Relaxed structures from a DFT study of an N vacancy near the interface of Si4O5N2 on Si(001)

They can include metastable forms and reference structures, such as a clean host or a free molecule. Learned potentials proposed many of the starting structures, and made any amorphous part.

A periodic cell (H12N43O108Si308, charge -1), relaxed in HSE06:
471
Lattice="11.5491 11.5491 0 -11.5491 11.5491 0 -0.5436 -0.5228 28.8671" pbc="T T T"
O -0.583 7.313 0.134
O -0.636 18.825 0.168
O -11.157 11.346 0.319
O -8.234 11.316 0.341
O 0.383 11.345 0.359
O 3.277 11.292 0.354
Si 10.297 11.401 0.509
Si -2.251 3.808 0.578
O 5.123 6.023 0.605
Si -6.588 11.244 0.617
Si 4.922 11.223 0.602
Si -1.256 11.427 0.566
Si -2.241 15.371 0.597
O 5.167 17.575 0.611
Si 2.198 3.535 0.667
Si -6.957 7.534 0.667
Si 4.551 7.537 0.664
Si 2.213 15.113 0.656
Si -6.36 14.818 0.839
Si 5.192 14.837 0.81
Si -2.015 7.441 0.976
Si -2.081 18.984 0.998
Si 2.29 19.127 1.032
Si 2.26 7.586 1.053
Si -9.698 11.344 1.125
Si 1.834 11.338 1.162
Si 9.568 13.318 1.831
O -5.993 8.07 1.864
O 5.545 8.059 1.852
Si -1.973 13.339 1.869
Si 1.797 5.511 2.036
Si -1.982 9.56 1.982
Si 9.557 9.563 1.97
Si -6.091 16.784 2.039
Si 5.482 16.778 2.046
Si 1.806 17.068 2.04
Si -6.054 12.993 2.149
Si 5.479 12.996 2.11
Si -2.158 5.513 2.212
Si 1.853 13.38 2.244
Si -2.17 17.061 2.239
Si -6.008 9.663 2.293
Si 5.532 9.651 2.281
Si -9.701 13.361 2.252
Si 1.816 9.414 2.424
Si 1.824 20.965 2.384
Si -3.962 13.267 3.287
Si 7.576 13.258 3.256
Si -0.188 1.845 3.424
Si -0.145 5.542 3.432
Si -4.142 5.604 3.415
Si -3.925 9.642 3.397
Si 7.614 9.643 3.388
Si -0.174 13.414 3.441
Si -4.164 17.147 3.421
Si -0.142 17.104 3.436
Si 3.647 5.554 3.517
Si -0.212 9.45 3.546
Si 3.66 17.104 3.516
Si -0.204 20.995 3.519
Si -7.841 13.26 3.644
Si 3.713 13.268 3.633
Si -7.855 9.565 3.744
Si 3.7 9.563 3.754
Si -4.048 7.604 4.712
Si 7.497 7.604 4.708
Si -4.054 15.198 4.747
Si 7.503 15.192 4.728
Si -0.193 7.483 4.822
Si -0.179 11.448 4.802
Si 11.367 11.437 4.791
Si -3.961 11.473 4.828
Si 7.58 11.476 4.816
Si -0.189 19.042 4.819
Si -0.168 3.693 4.867
Si 3.702 7.508 4.882
Si -7.846 15.227 4.922
Si 3.708 15.229 4.92
Si -0.162 15.257 4.878
Si 3.704 19.06 4.877
Si -7.903 11.439 5.065
Si 3.65 11.447 5.06
Si -2.141 7.525 6.143
Si -2.142 19.078 6.136
Si -2.134 3.692 6.163
Si 1.75 3.677 6.241
Si 1.738 7.529 6.191
Si -5.906 7.553 6.189
Si 5.642 7.552 6.191
Si -5.886 11.419 6.229
Si -2.068 11.442 6.202
Si 5.663 11.424 6.227
Si 9.475 11.437 6.19
Si -5.905 15.219 6.225
Si -2.133 15.249 6.17
Si 1.757 15.233 6.246
Si 5.653 15.22 6.216
Si 1.741 19.08 6.19
Si -9.88 11.429 6.26
Si 1.676 11.433 6.262
Si -2.13 5.623 7.542
Si -2.101 9.475 7.513
Si 1.712 9.472 7.538
Si 9.445 9.475 7.509
Si -2.128 17.178 7.544
Si 1.713 21.02 7.54
Si 1.725 1.776 7.616
Si -5.898 5.624 7.555
Si 1.748 5.624 7.581
Si -5.928 9.477 7.558
Si 5.619 9.48 7.556
Si -5.921 13.312 7.598
Si -2.095 13.341 7.577
Si 1.727 13.329 7.618
Si 5.63 13.316 7.595
Si 9.454 13.336 7.57
Si -5.9 17.174 7.559
Si 1.752 17.178 7.584
Si -4.014 5.63 8.95
Si -0.194 5.632 8.924
Si 3.699 5.634 8.919
Si -7.897 9.495 8.873
Si -4.006 9.488 8.913
Si -0.189 9.487 8.904
Si 3.65 9.497 8.872
Si 7.541 9.49 8.91
Si -7.868 13.299 8.922
Si -4.012 13.307 8.947
Si 3.683 13.304 8.922
Si 7.538 13.307 8.944
Si -0.192 17.183 8.926
Si 3.703 17.184 8.919
Si -0.191 21.034 8.901
Si -0.186 1.778 8.957
Si -0.183 13.331 8.961
Si -4.014 17.181 8.951
Si -0.174 -0.161 10.31
Si -4.026 3.682 10.274
Si -0.174 3.697 10.29
Si -7.887 7.598 10.257
Si -4.016 7.582 10.282
Si -0.174 7.589 10.27
Si 3.659 7.599 10.255
Si 7.532 7.585 10.28
Si -7.887 11.38 10.286
Si -4.023 11.388 10.322
Si -0.175 11.39 10.312
Si 3.66 11.384 10.284
Si 7.525 11.39 10.32
Si -7.863 15.225 10.258
Si -4.025 15.232 10.274
Si -0.172 15.249 10.293
Si 3.686 15.228 10.261
Si -0.173 19.139 10.272
Si -2.11 3.648 11.611
Si 1.772 3.661 11.629
Si -2.085 7.612 11.627
Si -5.965 7.664 11.61
Si 5.582 7.668 11.605
Si -5.95 15.235 11.622
Si -2.11 15.198 11.613
Si 1.773 15.214 11.634
Si 5.6 15.237 11.625
Si -2.086 19.162 11.626
Si 1.745 7.565 11.652
Si -9.785 11.38 11.684
Si -5.981 11.389 11.664
Si -2.092 11.398 11.684
Si 1.762 11.384 11.686
Si 5.566 11.394 11.66
Si 9.457 11.398 11.68
Si 1.747 19.113 11.653
Si -2.066 5.617 12.834
Si -6.011 5.697 12.842
Si 5.538 5.698 12.832
Si -2.064 17.169 12.834
Si -2.104 1.767 13.049
Si 1.755 5.591 12.953
Si -5.984 13.312 13.013
Si 5.564 13.315 13.013
Si 1.758 17.143 12.962
Si 1.746 1.76 13.053
Si -9.747 9.465 13.079
Si -5.932 9.526 13.114
Si -2.102 9.498 13.076
Si 1.797 9.468 13.079
Si 5.614 9.531 13.107
Si 9.447 9.501 13.074
Si -2.106 13.318 13.052
Si 1.744 13.312 13.056
Si -4.033 5.779 14.03
Si -4.034 17.332 14.021
Si -0.212 5.44 14.239
Si -0.212 16.996 14.245
Si 3.697 5.678 14.29
Si 3.698 17.228 14.306
Si -0.184 1.715 14.433
Si -0.156 9.426 14.402
Si -4.069 13.283 14.377
Si -0.187 13.269 14.437
Si 7.483 13.286 14.373
Si -7.877 13.366 14.427
Si 3.672 13.37 14.429
Si -0.153 20.975 14.396
Si -7.838 9.46 14.527
Si 3.709 9.468 14.52
Si -3.993 9.629 14.518
Si 7.552 9.64 14.511
Si -4.219 3.87 15.28
Si -4.224 15.423 15.272
Si -0.127 7.361 15.52
Si -0.122 18.918 15.526
Si -4.016 7.543 15.581
Si 7.527 7.553 15.565
Si 3.604 3.817 15.728
Si 3.603 15.365 15.74
Si -0.27 3.618 15.827
Si -11.741 11.323 15.804
Si -0.195 11.328 15.807
Si -7.825 11.455 15.809
Si 3.726 11.461 15.809
Si -0.272 15.175 15.831
Si -7.803 7.471 15.876
Si 3.738 7.473 15.851
Si -3.938 11.546 16.055
Si 7.612 11.557 16.055
Si -2.494 15.429 16.742
Si -2.488 3.86 16.751
Si -2.064 7.066 16.769
Si -5.936 16.008 16.778
Si 5.618 15.999 16.786
Si -2.071 18.646 16.759
Si 5.782 6.811 16.929
Si 1.693 6.874 16.906
Si 1.692 18.427 16.922
Si -5.752 6.796 16.955
Si -9.811 11.745 17.016
Si 1.739 11.759 17.01
H -9.831 13.244 17.001
H 1.72 13.258 16.984
Si 1.701 4.372 17.052
Si 1.697 15.921 17.064
Si -5.988 11.519 17.308
Si 5.565 11.537 17.312
N -2.254 5.42 17.425
N -2.269 16.998 17.404
Si -1.883 11.524 17.478
Si 9.672 11.532 17.473
O -3.267 2.754 17.764
O -3.271 14.326 17.758
O 1.394 7.841 18.201
O -6.206 10.123 18.201
O 5.361 10.139 18.199
O 1.384 19.388 18.224
O -5.53 15.509 18.322
O 6.032 15.508 18.331
N -1.789 7.634 18.392
O -2.091 10.228 18.425
O 9.454 10.258 18.45
N -5.924 12.906 18.416
N 5.628 12.914 18.432
N -1.807 19.214 18.392
O -1.309 1.129 18.535
O 1.99 3.703 18.53
O -5.224 6.953 18.505
O 6.288 7.012 18.48
O -1.345 12.675 18.546
O 1.974 15.258 18.547
Si -4.671 14.157 18.589
Si 6.885 14.154 18.604
Si -1.871 17.592 18.938
Si -1.836 6.017 18.956
Si 1.829 11.511 19.345
Si -2.163 8.939 19.401
Si -9.715 11.508 19.355
Si -2.181 20.513 19.413
O -0.4 5.471 19.465
O 3.428 8.688 19.529
Si -7.131 9.949 19.55
Si 4.423 9.969 19.538
O -0.445 17.026 19.456
O -8.141 8.675 19.567
N -8.002 11.452 19.603
N 3.548 11.466 19.59
Si 1.824 8.39 19.654
Si 1.802 19.927 19.683
Si -7.027 12.877 19.787
Si 4.519 12.89 19.802
N 1.041 1.501 19.941
Si -4.383 7.058 19.897
N 1.013 13.04 19.938
Si -4.428 18.658 19.871
Si -0.683 1.329 20.041
Si 1.922 3.055 20.022
N -3.747 8.672 20.004
N 7.784 8.709 20.018
N -10.367 9.996 20.041
N 1.182 9.995 19.999
Si 1.891 14.587 20.03
Si -0.71 12.859 20.055
O -4.169 13.867 20.087
O 7.386 13.874 20.104
N -3.085 17.527 20.109
N -3.023 5.941 20.156
O 1.407 7.118 20.65
N -8.073 14.077 20.573
N 3.437 14.056 20.592
O -1.159 9.01 20.713
O 1.337 18.661 20.675
O -1.181 20.589 20.74
Si 0.472 5.739 20.813
O -6.138 9.709 20.798
O 5.399 9.744 20.802
O -4.005 11.255 20.786
Si 0.416 17.265 20.815
O -1.409 2.491 20.911
O 1.341 4.323 20.945
H -5.389 6.83 20.936
H 6.113 6.879 20.908
O 7.549 11.273 20.883
O -0.959 11.508 20.882
O 10.617 11.545 20.907
O -1.419 14.015 20.953
O 1.287 15.853 20.955
Si -4.534 9.75 21.058
Si 6.995 9.767 21.095
Si -0.09 10.176 21.158
Si -4.526 12.734 21.214
Si -0.099 21.743 21.175
N -6.202 12.699 21.327
N 5.344 12.734 21.349
Si 7.025 12.769 21.257
Si -2.572 17.227 21.716
Si -2.454 5.704 21.769
N -0.727 5.98 22.044
N -0.832 17.433 22.025
H 2.906 11.966 22.069
H -8.679 12.08 22.075
Si 3.828 13.106 22.085
Si -7.68 13.152 22.076
O -2.999 15.733 22.135
Si -2.279 2.692 22.291
O -2.814 4.208 22.27
Si -2.37 14.259 22.272
O -3.608 13.218 22.444
O 7.96 13.286 22.466
O -3.494 18.261 22.548
O -3.42 6.733 22.561
O -4.23 9.294 22.59
O 7.255 9.256 22.62
O 0.587 10.357 22.608
O -11.007 10.356 22.666
Si 7.159 7.799 23.326
Si -4.293 7.85 23.323
O -5.877 7.449 23.367
O 5.579 7.401 23.366
O -1.378 2.384 23.582
Si -0.479 6.378 23.734
O -7.568 13.533 23.658
O 3.84 13.522 23.654
O -1.581 14.177 23.658
Si -0.617 17.706 23.719
H 1.727 5.629 23.757
H 1.171 16.214 23.756
O -0.568 7.981 23.977
O -0.757 19.283 24.096
Si -10.523 10.862 24.16
Si 0.783 10.891 24.191
H -4.392 4.452 24.312
O -9.004 11.428 24.349
O 0.023 12.336 24.327
N 0.827 16.99 24.304
N 0.927 5.613 24.379
O 3.134 7.878 24.379
O -8.282 8.069 24.353
H -4.43 15.851 24.389
O -1.944 17.093 24.433
O -1.787 5.723 24.455
O 2.358 11.426 24.472
O 0.072 0.516 24.644
Si 4.649 7.431 24.7
Si -6.791 7.516 24.7
N -3.69 7.789 24.916
Si -7.901 12.495 24.911
Si 3.472 12.51 24.928
Si -1.111 13.288 24.92
N -3.793 19.266 24.931
Si -1.065 1.613 24.962
N 0.896 21.005 25.122
N -4.341 4.985 25.168
N -4.409 16.436 25.211
Si -3.087 6.165 25.309
Si -0.147 8.926 25.306
Si -3.188 17.626 25.322
O 4.644 5.931 25.355
O -6.866 6.029 25.378
O -6.552 11.724 25.372
O 4.841 11.754 25.385
Si -0.63 20.288 25.366
Si -9.329 8.475 25.543
O 9.772 9.866 25.471
Si 2.06 8.18 25.638
O -2.275 12.428 25.637
O 9.199 12.403 25.596
O -1.543 9.867 25.707
N -6.131 8.628 25.834
N 5.292 8.576 25.822
O -0.578 2.712 26.023
Si 1.402 5.445 26.038
Si 6.972 8.795 26.049
N 7.223 10.514 26.033
O -0.555 14.341 26.005
Si 1.339 17.076 25.953
Si -4.442 8.841 26.053
N -4.185 10.54 26.053
Si -5.733 5.142 26.164
O -8.405 13.328 26.196
O 3.046 13.482 26.158
Si -5.797 16.631 26.186
O 1.817 18.598 26.197
O 2.412 4.208 26.313
Si -2.529 10.969 26.313
Si 8.861 10.965 26.258
O 2.481 16.004 26.36
O 2.176 6.773 26.511
O -0.47 7.869 26.644
O 2.816 9.279 26.611
Si -5.555 11.432 26.643
Si 5.857 11.431 26.621
O -8.569 9.341 26.664
O -0.63 19.453 26.743
N -6.445 15.17 26.818
N 5.127 15.227 26.775
N -2.61 6.213 26.93
N -2.673 17.728 26.937
N 0.014 5.194 27.016
Si -8.128 14.719 27.014
Si 3.423 14.838 26.988
N 0.009 16.797 27.02
Si 4.319 9.08 27.138
Si -7.067 9.089 27.179
O -5.06 12.824 27.303
O 6.415 12.808 27.272
Si -0.405 3.576 27.369
O -5.182 5.993 27.442
Si -1.001 6.555 27.38
Si -0.403 15.163 27.37
O -5.246 17.53 27.437
Si -1.083 18.055 27.432
O -4.092 8.372 27.574
O 7.391 8.354 27.561
N 4.996 10.519 27.837
Si -3.86 6.795 27.939
N -6.431 10.531 27.88
O 9.195 10.977 27.853
O -2.368 11.099 27.938
Si -5.465 14.26 27.95
Si 6.068 14.271 27.907
Si -3.929 18.329 27.945
O -7.147 7.885 28.24
O 0.708 14.383 28.234
O 0.69 2.784 28.252
O -1.671 3.579 28.34
O 4.339 7.926 28.26
O -1.664 15.157 28.349
O -4.115 3.354 28.487
O -4.118 14.941 28.527
H 1.221 18.833 28.544
H 1.191 7.339 28.58
N -8.362 14.49 28.741
N 3.195 14.563 28.715
